Relaxed structures: Hf6Ir5Rh

One point defect at a time was put into Hf6Ir5Rh: Ir vacancy (next to 8 Hf, 4 Ir and 2 Rh); Hf interstitial. The perfect cell has 24 atoms. Its lattice was held, and the atoms relaxed.

A neutral Ir vacancy (next to 8 Hf, 4 Ir and 2 Rh) in Hf6Ir5Rh (P-1), 24-atom cell, relaxed in r2SCAN:
{"group": "P-1", "cell": {"a": 7.815, "b": 7.815, "c": 8.027, "alpha": 89.11, "beta": 71.38, "gamma": 67.92}, "sites": [["Hf", "2i", 0.002, 0.8311, 0.6614], ["Hf", "2i", 0.1422, 0.6126, 0.0026], ["Hf", "2i", 0.2387, 0.4208, 0.3629], ["Hf", "2i", 0.2554, 0.0823, 0.6548], ["Hf", "2i", 0.3885, 0.8592, 0.0017], ["Hf", "2i", 0.4905, 0.6707, 0.3596], ["Ir", "1a", 0, 0, 0], ["Ir", "2i", 0.1068, 0.4642, 0.7168], ["Ir", "2i", 0.1444, 0.7845, 0.291], ["Ir", "2i", 0.3609, 0.7111, 0.7151], ["Ir", "2i", 0.3923, 0.0369, 0.2874], ["Rh", "2i", 0.2397, 0.2405, 0.9993]]}

A neutral Ir vacancy (next to 8 Hf, 4 Ir and 2 Rh) in Hf6Ir5Rh (P-1), 24-atom cell, relaxed in PBEsol:
{"group": "P-1", "cell": {"a": 7.798, "b": 7.798, "c": 7.964, "alpha": 88.96, "beta": 71.32, "gamma": 67.48}, "sites": [["Hf", "2i", 0.0019, 0.8313, 0.661], ["Hf", "2i", 0.1439, 0.6115, 0.0026], ["Hf", "2i", 0.2387, 0.4208, 0.3627], ["Hf", "2i", 0.2553, 0.0824, 0.6547], ["Hf", "2i", 0.3895, 0.8577, 0.0018], ["Hf", "2i", 0.4903, 0.6708, 0.3594], ["Ir", "1a", 0, 0, 0], ["Ir", "2i", 0.1067, 0.4644, 0.7173], ["Ir", "2i", 0.1438, 0.7848, 0.2913], ["Ir", "2i", 0.3606, 0.7115, 0.7149], ["Ir", "2i", 0.3926, 0.0371, 0.2869], ["Rh", "2i", 0.2383, 0.2392, 0.9993]]}

A neutral Hf interstitial in Hf6Ir5Rh (P-1), 24-atom cell, relaxed in r2SCAN:
25
Lattice="1.3954 4.3656 -6.3303 1.3954 -4.3656 -6.3303 -7.7247 2.1828 -0.0433" pbc="T T T"
Rh 1.735 0.076 -12.198
Hf -2.644 2.302 -10.495
Ir -0.016 2.123 -10.18
Ir -5.471 2.227 -9.577
Ir -3.482 -0.025 -9.114
Hf -0.918 0.132 -8.536
Hf 1.75 -1.905 -8.006
Hf 1.531 1.91 -7.984
Hf -2.808 -2.105 -7.396
Hf -3.389 2.173 -7.399
Ir -0.51 -1.99 -6.813
Ir -0.833 2.096 -6.708
Rh -6.264 2.188 -6.242
Ir -4.139 -0.029 -6.072
Ir -4.388 4.318 -5.887
Hf -1.496 0.02 -5.279
Hf -1.985 4.21 -5.239
Hf -6.476 0.064 -4.751
Hf 0.984 2.16 -4.72
Hf -4.123 2.027 -4.161
Ir -1.527 2.139 -3.569
Ir 0.561 -0.022 -3.189
Ir -4.947 0.084 -2.465
Hf -2.193 -0.108 -2.138
Hf -6.765 2.127 -0.658

A neutral Hf interstitial in Hf6Ir5Rh (P-1), 24-atom cell, relaxed in PBEsol:
25
Lattice="1.3957 4.3314 -6.3324 1.3957 -4.3314 -6.3324 -7.6635 2.1657 -0.0293" pbc="T T T"
Rh 1.723 0.087 -12.199
Hf -2.597 2.293 -10.499
Ir 0.023 2.092 -10.209
Ir -5.394 2.218 -9.585
Ir -3.436 -0.023 -9.118
Hf -0.896 0.145 -8.535
Hf 1.763 -1.876 -8.016
Hf 1.518 1.892 -7.989
Hf -2.762 -2.093 -7.39
Hf -3.349 2.16 -7.398
Ir -0.47 -1.958 -6.81
Ir -0.817 2.085 -6.696
Rh -6.206 2.178 -6.219
Ir -4.081 -0.027 -6.084
Ir -4.358 4.281 -5.88
Hf -1.48 0.02 -5.271
Hf -1.98 4.15 -5.216
Hf -6.388 0.065 -4.744
Hf 0.973 2.147 -4.715
Hf -4.085 1.994 -4.146
Ir -1.516 2.107 -3.54
Ir 0.556 -0.026 -3.192
Ir -4.918 0.087 -2.436
Hf -2.181 -0.127 -2.124
Hf -6.711 2.115 -0.651
